Relaxed surfaces of Sc5Zr11B30HgBi (P3m1)

Miller indices refer to the conventional cell with roughly a = 3.2 Å, c = 61.0 Å. A slab's termination, or an adsorbate's site, needn't be the most stable one. Unless it was free, the lattice is the bulk crystal's, which may come from another functional.

A (01-18) slab (120 B, 4 Bi, 4 Hg, 20 Sc and 44 Zr atoms), relaxed in r2SCAN with the first 86 atoms held:
192
Lattice="3.1717 0 0 0 64.936 0 0 0 27.1706" pbc="T T F"
B 1.586 6.955 11.358
B 0 25.821 11.384
Zr 0 20.164 11.473
Zr 0 36.279 11.516
B 0 41.855 11.456
B 0 14.533 11.552
B 1.586 22.148 11.732
Sc 1.586 27.69 11.685
Hg 0 30.263 11.733
Sc 1.586 43.819 11.723
B 1.586 49.43 11.651
B 1.586 38.198 11.798
B 0 57.007 11.846
Zr 0 51.398 11.916
B 0 45.776 11.992
B 1.586 64.625 12.025
Zr 1.586 59.002 12.101
B 0 7.265 12.219
B 1.586 53.394 12.172
Sc 0 1.65 12.293
B 1.586 14.842 12.413
B 0 60.97 12.366
Zr 1.586 9.234 12.484
B 1.586 3.611 12.561
B 0 22.458 12.594
B 0 11.229 12.74
Zr 0 16.836 12.67
B 0 38.508 12.66
B 1.586 18.809 12.933
Zr 1.586 24.442 12.853
Zr 1.586 40.482 12.923
B 1.586 46.085 12.854
B 0 53.703 13.033
B 0 26.434 13.11
Zr 0 48.081 13.109
B 0 42.473 13.18
B 1.586 61.281 13.228
Bi 1.586 34.16 13.251
Sc 1.586 55.665 13.301
B 0 3.921 13.422
B 1.586 50.05 13.374
Zr 0 63.249 13.493
B 1.586 11.539 13.601
B 0 57.626 13.569
B 1.586 0.308 13.748
Zr 1.586 5.916 13.678
B 0 19.119 13.794
B 0 7.885 13.942
Sc 0 13.5 13.869
B 1.586 26.751 13.969
B 1.586 42.785 14.041
B 1.586 15.462 14.137
Zr 1.586 21.093 14.058
Zr 1.586 37.208 14.1
B 0 50.359 14.236
B 0 23.077 14.317
Sc 0 28.619 14.27
Hg 1.586 31.193 14.318
Sc 0 44.749 14.308
B 0 39.128 14.383
B 1.586 57.936 14.43
Zr 1.586 52.328 14.501
B 0 0.618 14.61
B 1.586 46.705 14.577
Zr 0 59.931 14.686
B 1.586 8.195 14.804
B 0 54.323 14.756
Sc 1.586 2.58 14.877
B 0 15.772 14.998
B 1.586 61.9 14.951
B 0 4.54 15.145
Zr 0 10.163 15.069
B 1.586 23.388 15.178
B 1.586 39.437 15.245
B 1.586 12.159 15.325
Zr 1.586 17.766 15.254
Zr 0 25.371 15.438
B 0 47.014 15.439
B 0 19.738 15.518
Zr 0 41.411 15.508
B 1.586 54.633 15.618
B 1.586 27.364 15.695
Zr 1.586 49.01 15.694
Bi 0 35.09 15.835
B 1.586 43.403 15.765
B 0 62.21 15.812
Zr 0 15.073 7.582
Zr 1.586 38.733 7.818
B 0 9.585 7.915
B 1.586 16.842 7.882
B 0 40.502 8.167
B 1.586 9.726 8.36
Zr 1.586 4.12 8.6
B 0 17.267 8.567
Sc 0 11.791 8.723
Zr 1.586 35.531 8.824
B 0 5.875 8.91
Zr 1.586 19.261 8.872
B 1.586 40.907 8.879
B 1.586 63.589 8.924
B 1.586 13.694 9.008
Sc 0 42.947 9.084
B 0 21.1 9.248
B 0 37.346 9.234
B 0 63.733 9.371
B 1.586 6.278 9.62
B 1.586 44.76 9.582
Zr 0 58.119 9.58
Sc 1.586 0.848 9.745
B 0 13.989 9.832
Zr 0 8.248 9.883
B 1.586 21.522 9.942
B 0 52.656 9.918
B 1.586 59.892 9.873
B 0 2.754 10.024
Bi 0 33.206 9.977
B 1.586 10.329 10.15
Zr 1.586 15.936 10.14
B 1.586 37.619 10.061
B 0 45.146 10.244
B 0 17.907 10.325
Zr 0 23.55 10.266
Zr 0 39.564 10.394
B 1.586 52.808 10.372
Zr 1.586 47.181 10.523
B 1.586 41.562 10.596
B 0 60.291 10.595
B 1.586 25.377 10.658
Sc 0 54.843 10.741
B 1.586 3.046 10.848
B 0 49.002 10.917
Zr 1.586 62.259 10.891
B 0 10.623 11.002
B 1.586 56.747 11.014
Zr 0 4.991 11.163
B 1.586 18.228 11.178
B 0 64.34 11.164
Sc 1.586 12.583 11.271
Sc 0 56.582 15.899
B 1.586 4.825 16.007
B 0 50.94 15.995
Zr 1.586 64.174 16.008
B 0 12.42 16.155
B 1.586 58.543 16.167
B 0 1.183 16.323
Zr 0 6.907 16.279
B 1.586 20.169 16.256
Sc 1.586 14.319 16.431
B 0 43.797 16.431
B 1.586 8.873 16.576
Zr 0 22 16.638
B 0 27.688 16.556
B 0 16.357 16.798
Sc 1.586 29.586 16.811
Zr 0 38.032 16.8
B 1.586 51.257 16.845
Sc 1.586 45.616 16.941
B 1.586 24.03 16.975
Hg 0 32.128 17.016
Zr 0 53.232 17.029
B 0 58.835 17.021
B 1.586 1.476 17.146
B 1.586 40.025 17.054
B 0 47.669 17.171
B 0 9.273 17.297
B 1.586 16.505 17.251
B 1.586 55.177 17.338
Zr 1.586 60.918 17.287
Sc 0 3.381 17.426
B 0 40.191 17.529
Zr 1.586 11.046 17.59
B 0 62.887 17.55
B 0 24.456 17.67
B 1.586 5.431 17.799
B 1.586 48.079 17.894
Zr 1.586 26.288 18.035
B 0 5.576 18.246
B 0 55.47 18.161
B 0 28.329 18.254
Zr 0 49.89 18.303
B 1.586 63.291 18.26
Sc 1.586 57.374 18.447
Zr 0 0.109 18.571
B 1.586 51.899 18.601
Bi 1.586 36.14 18.81
B 0 59.439 18.81
B 1.586 28.723 18.96
B 0 52.316 19.282
B 1.586 59.58 19.254
Zr 1.586 54.088 19.587
Sc 0 30.24 19.682
Hg 1.586 32.904 19.764

A (01-18) slab (120 B, 4 Bi, 4 Hg, 20 Sc and 44 Zr atoms), relaxed in r2SCAN with the first 85 atoms held:
192
Lattice="3.1717 0 0 0 64.936 0 0 0 27.8539" pbc="T T F"
B 1.586 54.218 11.592
B 1.586 42.987 11.739
Zr 1.586 48.61 11.663
Zr 0 56.213 11.847
B 0 61.836 11.771
B 0 50.605 11.918
B 1.586 4.477 11.966
Sc 1.586 63.798 12.039
B 1.586 58.182 12.112
Zr 0 6.445 12.231
B 0 12.054 12.16
B 0 0.822 12.307
B 1.586 19.67 12.34
Zr 1.586 14.047 12.416
B 1.586 35.719 12.406
B 1.586 8.441 12.486
Zr 0 21.653 12.6
B 0 43.296 12.601
B 0 16.02 12.679
Zr 0 37.693 12.67
B 1.586 50.915 12.78
B 1.586 23.646 12.856
B 1.586 39.685 12.926
Zr 1.586 45.292 12.856
Bi 0 31.372 12.997
Sc 0 52.876 13.047
B 0 58.492 12.974
B 0 47.262 13.121
B 1.586 1.132 13.168
Zr 1.586 60.461 13.239
B 0 8.751 13.348
B 1.586 54.838 13.315
Zr 0 3.127 13.424
B 1.586 16.331 13.541
B 0 62.455 13.495
Sc 1.586 10.712 13.615
B 1.586 5.096 13.689
B 0 23.962 13.715
Zr 0 18.305 13.804
Zr 0 34.42 13.847
B 0 39.996 13.787
B 0 12.674 13.883
Sc 1.586 25.831 14.016
B 1.586 47.571 13.982
B 1.586 20.288 14.063
Hg 0 28.404 14.064
B 1.586 36.339 14.129
Sc 1.586 41.96 14.054
Zr 0 49.539 14.247
B 0 55.148 14.177
B 0 43.916 14.323
Zr 1.586 57.142 14.432
B 1.586 62.765 14.356
B 1.586 51.535 14.503
B 0 5.406 14.55
Sc 0 64.727 14.624
B 1.586 12.983 14.745
B 0 59.111 14.697
Zr 1.586 7.375 14.815
B 1.586 1.752 14.892
B 0 20.599 14.925
Zr 0 14.977 15.001
B 0 36.649 14.991
B 0 9.37 15.071
Zr 1.586 22.583 15.184
B 1.586 44.226 15.185
B 1.586 16.95 15.264
Zr 1.586 38.623 15.254
B 0 24.575 15.441
Zr 0 46.222 15.44
B 0 51.844 15.365
B 0 40.614 15.511
Bi 1.586 32.301 15.582
Sc 1.586 53.806 15.632
B 1.586 59.421 15.559
B 1.586 48.191 15.705
B 0 2.062 15.753
Zr 0 61.39 15.824
B 1.586 9.68 15.932
B 0 55.767 15.9
Zr 1.586 4.057 16.009
B 0 17.26 16.126
B 1.586 63.385 16.079
Sc 0 11.641 16.2
B 0 6.026 16.274
Zr 0 35.985 7.548
B 1.586 37.742 7.923
Zr 0 1.354 8.342
Zr 0 32.789 8.479
B 1.586 3.125 8.648
B 0 38.138 8.638
B 0 60.808 8.672
B 1.586 34.595 8.944
Sc 1.586 40.163 8.851
B 1.586 60.95 9.118
B 0 3.542 9.334
Zr 1.586 55.33 9.327
B 0 41.945 9.364
Sc 0 63.008 9.487
Zr 1.586 5.544 9.638
Bi 1.586 30.468 9.607
B 0 57.103 9.62
B 1.586 49.866 9.666
B 0 34.849 9.781
B 1.586 64.911 9.77
Zr 0 13.169 9.896
B 0 7.363 10.026
B 1.586 42.336 10.016
Zr 1.586 36.782 10.144
B 0 50.017 10.12
B 1.586 14.963 10.185
Zr 0 44.36 10.263
B 1.586 57.503 10.342
B 0 38.784 10.356
Sc 1.586 52.052 10.487
B 0 0.268 10.592
B 0 22.972 10.62
B 1.586 46.18 10.643
Zr 0 59.47 10.634
B 1.586 7.782 10.747
B 0 53.958 10.761
Zr 1.586 2.213 10.9
B 0 15.387 10.877
B 1.586 61.55 10.911
Sc 0 9.773 11.013
B 0 4.184 11.095
B 1.586 23.093 11.077
Hg 1.586 27.614 11.053
Zr 1.586 17.401 11.23
Zr 1.586 33.454 11.153
B 1.586 39.084 11.211
B 1.586 11.76 11.327
B 0 46.58 11.354
Sc 0 25.077 11.47
Sc 0 41.023 11.538
B 0 19.245 11.603
B 0 35.385 11.561
B 1.586 41.008 16.176
Zr 1.586 19.255 16.346
B 1.586 24.913 16.288
B 1.586 13.595 16.492
Zr 1.586 35.247 16.543
B 0 48.48 16.577
B 0 21.2 16.671
Sc 0 26.778 16.66
Hg 1.586 29.311 16.731
Sc 0 42.828 16.687
B 0 37.24 16.799
Zr 1.586 50.453 16.771
B 1.586 56.052 16.761
B 1.586 44.886 16.919
B 0 63.646 16.91
B 1.586 6.444 17.007
Zr 0 58.133 17.037
B 0 52.397 17.079
Sc 1.586 0.61 17.186
B 0 13.883 17.342
B 1.586 37.403 17.275
B 1.586 60.099 17.33
Zr 0 8.247 17.395
B 1.586 21.524 17.524
B 0 2.647 17.552
Zr 1.586 15.979 17.613
B 0 45.298 17.641
B 1.586 10.249 17.659
Zr 0 23.521 17.719
B 0 17.949 17.887
B 1.586 52.69 17.901
B 1.586 2.794 18.006
Zr 1.586 47.116 18.036
B 1.586 25.467 18.062
B 0 60.5 18.051
Sc 0 54.593 18.184
B 0 10.617 18.323
B 0 49.122 18.337
Zr 1.586 62.272 18.345
B 1.586 18.36 18.584
Bi 0 33.401 18.573
B 1.586 56.652 18.553
Sc 1.586 12.357 18.828
B 0 25.799 18.881
Zr 0 20.169 18.97
B 1.586 49.537 19.02
B 0 56.794 18.999
B 0 14.478 19.131
B 1.586 22.165 19.285
Sc 1.586 27.622 19.295
Zr 0 51.308 19.329
Hg 0 30.258 19.447
B 1.586 14.617 19.571
B 0 22.583 19.965
Zr 1.586 24.35 20.295

A (01-15) slab (120 B, 4 Bi, 4 Hg, 20 Sc and 44 Zr atoms), relaxed in r2SCAN with the first 88 atoms held:
192
Lattice="3.1717 0 0 -1.5859 62.6293 0 0 0 28.1321" pbc="T T F"
B 0 24.604 11.696
B 0 58.156 11.663
B 1.586 61.824 11.777
Zr 0 15.529 11.859
Bi 0 32.045 11.901
B 1.586 36.432 11.853
Sc 1.586 52.776 11.933
B 0 6.489 12.014
B 1.586 10.157 12.128
B 1.586 43.727 12.09
Sc 1.586 26.42 12.226
B 0 47.395 12.204
Sc 1.586 1.108 12.285
B 1.586 17.454 12.365
Zr 0 38.359 12.359
B 0 54.689 12.442
B 0 21.117 12.48
Sc 0 12.07 12.636
Hg 0 28.968 12.592
B 1.586 58.357 12.556
Zr 1.586 49.316 12.711
B 0 3.021 12.794
B 1.586 6.69 12.907
B 1.586 40.303 12.86
Zr 1.586 23.053 12.983
B 0 43.927 12.984
B 1.586 13.984 13.145
Zr 0 34.965 13.121
Zr 0 60.278 13.063
B 0 51.264 13.212
B 0 17.655 13.258
B 1.586 54.89 13.335
Zr 0 8.61 13.414
B 0 24.998 13.485
Zr 1.586 45.876 13.484
B 1.586 36.834 13.64
B 1.586 62.226 13.563
B 1.586 3.222 13.687
Zr 1.586 19.581 13.764
B 0 40.505 13.753
Zr 0 56.838 13.836
B 1.586 10.559 13.915
B 0 14.184 14.038
B 0 47.798 13.991
B 1.586 51.465 14.105
Zr 0 5.17 14.187
B 0 21.518 14.267
Sc 1.586 42.421 14.261
B 1.586 58.759 14.343
B 1.586 25.206 14.376
Zr 1.586 16.131 14.539
B 0 37.035 14.533
B 0 62.427 14.456
Bi 1.586 32.647 14.581
Sc 0 53.378 14.613
B 1.586 7.091 14.694
B 0 10.759 14.808
B 0 44.329 14.77
Sc 0 27.023 14.906
B 1.586 47.998 14.884
Sc 0 1.711 14.965
B 0 18.056 15.045
Zr 1.586 38.961 15.038
B 1.586 55.291 15.122
B 1.586 21.719 15.16
B 0 58.96 15.236
Sc 1.586 12.672 15.316
Hg 1.586 29.571 15.272
Zr 0 49.918 15.391
B 1.586 3.623 15.473
B 0 40.905 15.54
B 0 7.292 15.587
Zr 0 23.656 15.663
B 1.586 44.529 15.664
Zr 1.586 60.88 15.743
B 0 14.586 15.825
Zr 1.586 35.567 15.801
B 1.586 18.257 15.938
B 1.586 51.867 15.892
B 0 55.492 16.015
Zr 1.586 9.213 16.094
B 1.586 0.199 16.243
B 1.586 25.601 16.164
Zr 0 46.479 16.164
B 0 37.437 16.32
B 0 3.824 16.367
Zr 0 20.184 16.444
B 1.586 41.108 16.433
B 1.586 39.204 7.877
Zr 1.586 44.711 8.22
B 0 50.214 8.221
B 0 39.293 8.34
Zr 1.586 18.428 8.48
Zr 0 55.683 8.575
B 1.586 61.181 8.572
B 0 46.42 8.748
B 1.586 50.301 8.681
Zr 0 4.014 8.926
B 1.586 9.511 8.926
Sc 1.586 41.3 8.933
B 0 20.185 9.012
B 0 61.267 9.033
B 1.586 57.385 9.1
Zr 1.586 14.977 9.262
Sc 0 52.295 9.303
B 0 9.595 9.389
B 1.586 5.717 9.451
B 0 43.178 9.457
B 1.586 46.728 9.501
Sc 0 0.628 9.658
B 0 16.861 9.699
B 1.586 20.502 9.739
Zr 1.586 37.725 9.721
B 1.586 54.15 9.819
B 0 57.697 9.854
Sc 1.586 11.59 10.003
Zr 0 48.647 10.011
B 1.586 2.483 10.171
B 0 6.029 10.205
B 0 39.711 10.173
Zr 0 22.467 10.31
B 1.586 43.362 10.314
Zr 1.586 59.618 10.361
B 0 13.447 10.495
Zr 1.586 34.37 10.522
B 1.586 50.683 10.532
B 1.586 17.068 10.568
Zr 1.586 7.947 10.713
B 0 54.339 10.672
B 1.586 24.251 10.922
Zr 0 45.259 10.872
B 0 61.646 10.887
B 0 2.672 11.025
B 0 36.214 10.995
Zr 0 18.96 11.128
B 1.586 39.893 11.061
B 0 9.975 11.239
Zr 1.586 56.231 11.225
B 1.586 47.176 11.32
B 1.586 13.629 11.362
B 0 50.871 11.415
Zr 1.586 4.564 11.577
B 1.586 20.924 11.576
Sc 0 41.81 11.57
Zr 1.586 57.505 16.539
B 0 11.105 16.59
B 1.586 14.729 16.718
B 1.586 48.435 16.714
B 0 52.022 16.75
Zr 1.586 5.835 16.889
Sc 0 42.935 16.897
B 1.586 22.164 16.999
B 0 0.359 17.099
B 0 25.812 17.06
B 0 59.417 17.077
Zr 0 16.687 17.222
B 1.586 37.632 17.228
Sc 1.586 53.879 17.255
B 0 7.742 17.426
B 1.586 11.294 17.448
Sc 1.586 27.662 17.549
Bi 0 33.245 17.534
B 1.586 44.903 17.521
B 0 48.74 17.483
Sc 1.586 2.215 17.605
Zr 0 39.587 17.667
B 1.586 18.67 17.805
B 0 22.474 17.756
B 1.586 59.726 17.844
B 0 55.867 17.87
Sc 0 13.139 17.96
B 0 44.995 17.994
Zr 1.586 50.462 17.998
Hg 0 30.143 18.068
B 0 4.2 18.222
B 1.586 8.047 18.193
B 0 18.762 18.311
Zr 1.586 24.239 18.348
B 1.586 55.957 18.334
Zr 0 61.448 18.353
B 1.586 15.092 18.575
Zr 0 36.161 18.627
B 1.586 4.29 18.687
Zr 0 9.763 18.709
B 0 26.238 18.831
B 0 15.206 19.049
B 1.586 38.11 19.072
B 1.586 26.548 19.575
B 0 38.234 19.567
Sc 0 27.985 20.456
Bi 1.586 34.098 20.495
Hg 1.586 30.636 20.91

A (01-15) slab (120 B, 4 Bi, 4 Hg, 20 Sc and 44 Zr atoms), relaxed in r2SCAN with the first 92 atoms held:
192
Lattice="3.1717 0 0 -1.5859 62.6293 0 0 0 28.5231" pbc="T T F"
B 0 24.604 11.696
B 1.586 61.824 11.777
Zr 0 15.529 11.859
Bi 0 32.045 11.901
B 1.586 36.432 11.853
Sc 1.586 52.776 11.933
B 0 6.489 12.014
B 1.586 10.157 12.128
B 1.586 43.727 12.09
Sc 1.586 26.42 12.226
B 0 47.395 12.204
Sc 1.586 1.108 12.285
B 1.586 17.454 12.365
Zr 0 38.359 12.359
B 0 54.689 12.442
B 0 21.117 12.48
Sc 0 12.07 12.636
Hg 0 28.968 12.592
B 1.586 58.357 12.556
Zr 1.586 49.316 12.711
B 0 3.021 12.794
B 1.586 6.69 12.907
B 1.586 40.303 12.86
Zr 1.586 23.053 12.983
B 0 43.927 12.984
B 1.586 13.984 13.145
Zr 0 34.965 13.121
Zr 0 60.278 13.063
B 0 51.264 13.212
B 0 17.655 13.258
B 1.586 54.89 13.335
Zr 0 8.61 13.414
B 0 24.998 13.485
Zr 1.586 45.876 13.484
B 1.586 36.834 13.64
B 1.586 62.226 13.563
B 1.586 3.222 13.687
Zr 1.586 19.581 13.764
B 0 40.505 13.753
Zr 0 56.838 13.836
B 1.586 10.559 13.915
B 0 14.184 14.038
B 0 47.798 13.991
B 1.586 51.465 14.105
Zr 0 5.17 14.187
B 0 21.518 14.267
Sc 1.586 42.421 14.261
B 1.586 58.759 14.343
B 1.586 25.206 14.376
Zr 1.586 16.131 14.539
B 0 37.035 14.533
B 0 62.427 14.456
Bi 1.586 32.647 14.581
Sc 0 53.378 14.613
B 1.586 7.091 14.694
B 0 10.759 14.808
B 0 44.329 14.77
Sc 0 27.023 14.906
B 1.586 47.998 14.884
Sc 0 1.711 14.965
B 0 18.056 15.045
Zr 1.586 38.961 15.038
B 1.586 55.291 15.122
B 1.586 21.719 15.16
B 0 58.96 15.236
Sc 1.586 12.672 15.316
Hg 1.586 29.571 15.272
Zr 0 49.918 15.391
B 1.586 3.623 15.473
B 0 40.905 15.54
B 0 7.292 15.587
Zr 0 23.656 15.663
B 1.586 44.529 15.664
Zr 1.586 60.88 15.743
B 0 14.586 15.825
Zr 1.586 35.567 15.801
B 1.586 18.257 15.938
B 1.586 51.867 15.892
B 0 55.492 16.015
Zr 1.586 9.213 16.094
B 1.586 0.199 16.243
B 1.586 25.601 16.164
Zr 0 46.479 16.164
B 0 37.437 16.32
B 0 3.824 16.367
Zr 0 20.184 16.444
B 1.586 41.108 16.433
Zr 1.586 57.44 16.516
B 0 11.161 16.595
B 1.586 14.787 16.718
B 1.586 48.4 16.671
B 0 52.067 16.785
B 1.586 39.204 7.877
Zr 1.586 44.71 8.221
B 0 50.213 8.221
B 0 39.292 8.34
Zr 0 55.68 8.575
B 1.586 61.176 8.575
B 0 46.42 8.747
B 1.586 50.3 8.681
Zr 0 4.014 8.926
B 1.586 9.511 8.924
Sc 1.586 41.3 8.933
B 0 61.262 9.036
B 1.586 57.382 9.102
Zr 1.586 15.008 9.248
Sc 0 52.294 9.302
B 0 9.598 9.385
B 1.586 5.716 9.451
B 0 43.178 9.457
B 1.586 46.727 9.501
Sc 0 0.625 9.658
Zr 1.586 37.725 9.721
B 0 16.736 9.767
B 1.586 54.148 9.819
B 0 57.693 9.856
Sc 1.586 11.597 9.998
Zr 0 48.647 10.011
B 1.586 2.481 10.171
B 0 6.029 10.205
B 0 39.71 10.174
B 1.586 43.362 10.315
Zr 1.586 59.612 10.364
B 0 13.443 10.504
B 1.586 17.066 10.51
Zr 1.586 34.365 10.527
B 1.586 50.683 10.533
Zr 1.586 7.949 10.713
B 0 54.337 10.673
Zr 0 45.259 10.871
B 0 61.643 10.888
B 0 2.671 11.024
B 0 36.214 10.995
Zr 0 19.011 11.099
B 1.586 39.893 11.061
B 0 9.977 11.239
B 1.586 24.48 11.16
Zr 1.586 56.227 11.227
B 1.586 47.175 11.321
B 1.586 13.642 11.36
B 0 50.871 11.415
Zr 1.586 4.562 11.577
Sc 0 41.81 11.57
B 1.586 20.79 11.696
B 0 58.14 11.674
Zr 1.586 5.837 16.891
Sc 0 42.935 16.896
B 1.586 22.092 16.973
B 0 25.829 17.048
B 0 0.354 17.102
B 0 59.397 17.065
Zr 0 16.799 17.25
B 1.586 37.632 17.228
Sc 1.586 53.882 17.262
B 0 7.75 17.43
B 1.586 11.318 17.451
Bi 0 33.243 17.545
B 1.586 44.902 17.523
B 0 48.723 17.462
Sc 1.586 2.212 17.607
Sc 1.586 27.63 17.652
Zr 0 39.59 17.666
B 1.586 18.713 17.793
B 1.586 59.703 17.834
B 0 22.311 17.859
B 0 55.861 17.875
Sc 0 13.18 17.958
Hg 0 30.122 18.016
B 0 44.993 17.995
Zr 1.586 50.439 17.986
B 0 4.199 18.222
B 1.586 8.057 18.196
Zr 1.586 24.268 18.296
B 1.586 55.953 18.345
Zr 0 61.424 18.35
B 0 19.029 18.543
B 1.586 15.16 18.575
Zr 0 36.166 18.62
B 1.586 4.289 18.686
Zr 0 9.781 18.705
B 0 26.156 18.88
B 0 15.251 19.04
Zr 1.586 20.789 19.135
B 1.586 38.113 19.069
B 0 38.237 19.564
B 0 22.733 19.687
B 1.586 26.384 19.733
B 1.586 23.064 20.413
Sc 0 28.151 20.357
Bi 1.586 34.124 20.504
Hg 1.586 30.779 20.846
Zr 0 24.776 20.959

A (10-15) slab (120 B, 4 Bi, 4 Hg, 20 Sc and 44 Zr atoms), relaxed in r2SCAN with the first 116 atoms held:
192
Lattice="3.1717 0 0 1.5859 62.6293 0 0 0 29.9203" pbc="T T F"
B 3.172 60.419 11.777
Zr 1.586 6.803 11.926
B 1.586 23.198 11.857
Hg 3.172 27.362 11.855
Zr 3.172 44.069 11.856
B 3.172 53.082 12.005
B 1.586 15.847 12.082
B 1.586 49.457 12.128
B 3.172 12.177 12.195
Zr 1.586 33.158 12.219
Zr 1.586 58.471 12.278
B 3.172 4.883 12.433
Zr 3.172 21.246 12.357
B 1.586 42.121 12.356
B 1.586 1.214 12.547
Bi 3.172 30.439 12.546
B 3.172 38.498 12.481
Zr 3.172 47.509 12.629
Sc 1.586 10.263 12.704
B 3.172 56.55 12.784
B 1.586 19.309 12.86
B 1.586 52.882 12.898
B 3.172 15.647 12.975
Zr 1.586 36.551 12.982
Sc 3.172 24.613 13.114
B 1.586 45.589 13.136
Sc 1.586 61.931 13.055
B 3.172 8.35 13.212
B 3.172 41.919 13.25
B 1.586 4.682 13.326
Sc 3.172 50.969 13.407
Zr 1.586 13.722 13.481
B 3.172 34.626 13.487
B 1.586 22.79 13.642
B 3.172 60.017 13.564
B 1.586 56.349 13.678
Zr 3.172 2.76 13.833
B 3.172 19.109 13.753
Sc 1.586 40.012 13.759
B 1.586 49.056 13.915
B 3.172 11.775 13.982
B 3.172 45.387 14.029
B 1.586 8.149 14.105
Zr 3.172 54.428 14.184
B 1.586 0.812 14.333
Zr 1.586 17.172 14.256
B 3.172 38.094 14.267
B 1.586 34.424 14.38
B 3.172 22.596 14.537
Hg 1.586 26.76 14.535
Zr 1.586 43.467 14.536
B 1.586 59.817 14.457
Zr 3.172 6.201 14.606
B 1.586 52.48 14.685
B 3.172 15.245 14.762
B 3.172 48.855 14.808
B 1.586 11.574 14.875
Zr 3.172 32.555 14.899
Zr 1.586 20.644 15.037
B 3.172 41.518 15.036
Zr 3.172 57.869 14.958
B 1.586 4.28 15.113
B 3.172 0.612 15.227
Bi 1.586 29.836 15.226
B 1.586 37.895 15.161
Zr 1.586 46.907 15.309
Sc 3.172 9.661 15.384
B 3.172 18.707 15.54
B 1.586 55.948 15.464
B 3.172 52.28 15.578
B 1.586 15.045 15.655
Zr 3.172 35.949 15.662
Sc 3.172 61.328 15.735
Sc 1.586 24.011 15.794
B 3.172 44.987 15.816
B 1.586 7.748 15.892
B 1.586 41.317 15.93
B 3.172 4.079 16.006
Sc 1.586 50.366 16.087
Zr 3.172 13.119 16.161
B 1.586 34.023 16.167
B 1.586 59.415 16.243
B 3.172 22.187 16.322
B 1.586 18.507 16.433
Sc 3.172 39.41 16.439
B 3.172 55.747 16.358
Zr 1.586 2.158 16.513
B 3.172 48.454 16.595
B 1.586 11.173 16.662
B 1.586 44.785 16.709
B 3.172 7.547 16.785
Zr 3.172 16.569 16.936
B 1.586 37.492 16.947
Zr 1.586 53.826 16.864
B 3.172 0.21 17.013
B 3.172 33.822 17.06
B 3.172 59.214 17.137
B 1.586 21.993 17.217
Hg 3.172 26.157 17.215
Zr 3.172 42.864 17.216
Zr 1.586 5.598 17.286
B 1.586 14.643 17.442
B 3.172 51.878 17.365
B 1.586 48.252 17.488
B 3.172 10.972 17.555
Zr 1.586 31.953 17.579
Zr 1.586 57.266 17.637
Zr 3.172 20.041 17.717
B 1.586 40.916 17.716
B 3.172 3.678 17.793
B 3.172 37.293 17.84
B 1.586 0.009 17.907
Bi 3.172 29.234 17.906
Zr 3.172 46.304 17.989
Sc 1.586 9.058 18.064
B 3.172 55.345 18.144
B 1.586 20.336 7.814
B 3.172 9.455 8.233
B 3.172 20.204 8.291
B 3.172 61.126 8.591
B 1.586 9.349 8.679
B 1.586 23.948 8.656
Zr 1.586 18.218 8.923
B 1.586 50.155 8.937
B 1.586 61.021 9.038
B 3.172 23.841 9.138
Zr 3.172 7.286 9.253
B 3.172 50.049 9.385
B 3.172 16.494 9.543
Zr 3.172 58.963 9.61
Zr 1.586 21.817 9.659
B 1.586 5.543 9.857
Zr 1.586 47.996 9.961
Sc 3.172 10.92 10.084
B 3.172 19.836 10.154
B 1.586 57.215 10.208
B 1.586 16.207 10.27
Sc 3.172 62.592 10.438
B 1.586 8.937 10.525
Sc 1.586 25.283 10.49
B 3.172 5.248 10.593
B 3.172 46.249 10.561
Zr 3.172 14.338 10.838
Sc 1.586 51.623 10.782
B 3.172 56.919 10.945
B 1.586 60.612 10.887
B 1.586 19.664 11.046
B 3.172 23.41 10.971
Sc 3.172 40.521 11.134
Zr 1.586 3.378 11.189
B 3.172 49.645 11.238
B 1.586 45.955 11.299
B 3.172 8.729 11.405
B 1.586 12.384 11.353
Zr 1.586 55.046 11.537
Zr 3.172 17.766 11.625
B 3.172 1.424 11.704
B 1.586 38.807 11.745
B 3.172 14.381 18.21
Zr 1.586 35.312 18.285
B 1.586 51.69 18.255
Sc 1.586 60.678 18.361
Sc 3.172 23.364 18.494
B 1.586 44.427 18.534
B 1.586 3.409 18.564
B 3.172 40.741 18.617
Sc 3.172 49.719 18.712
Zr 1.586 12.646 18.828
B 3.172 33.406 18.885
B 1.586 55.08 18.916
Sc 1.586 38.76 19.135
Zr 3.172 1.675 19.177
B 3.172 44.139 19.274
B 3.172 10.611 19.428
Zr 3.172 53.346 19.529
B 3.172 36.824 19.596
B 1.586 33.206 19.769
B 3.172 62.246 19.758
B 1.586 10.519 19.89
Zr 1.586 42.417 19.881
Hg 1.586 25.525 20.034
B 1.586 51.289 20.109
B 1.586 62.144 20.207
Zr 3.172 31.244 20.356
B 1.586 36.537 20.352
B 3.172 40.392 20.484
B 3.172 51.184 20.557
B 1.586 40.291 20.948
Zr 3.172 34.852 21.001
Bi 1.586 28.608 21.087
B 1.586 32.839 21.626
B 3.172 32.729 22.105
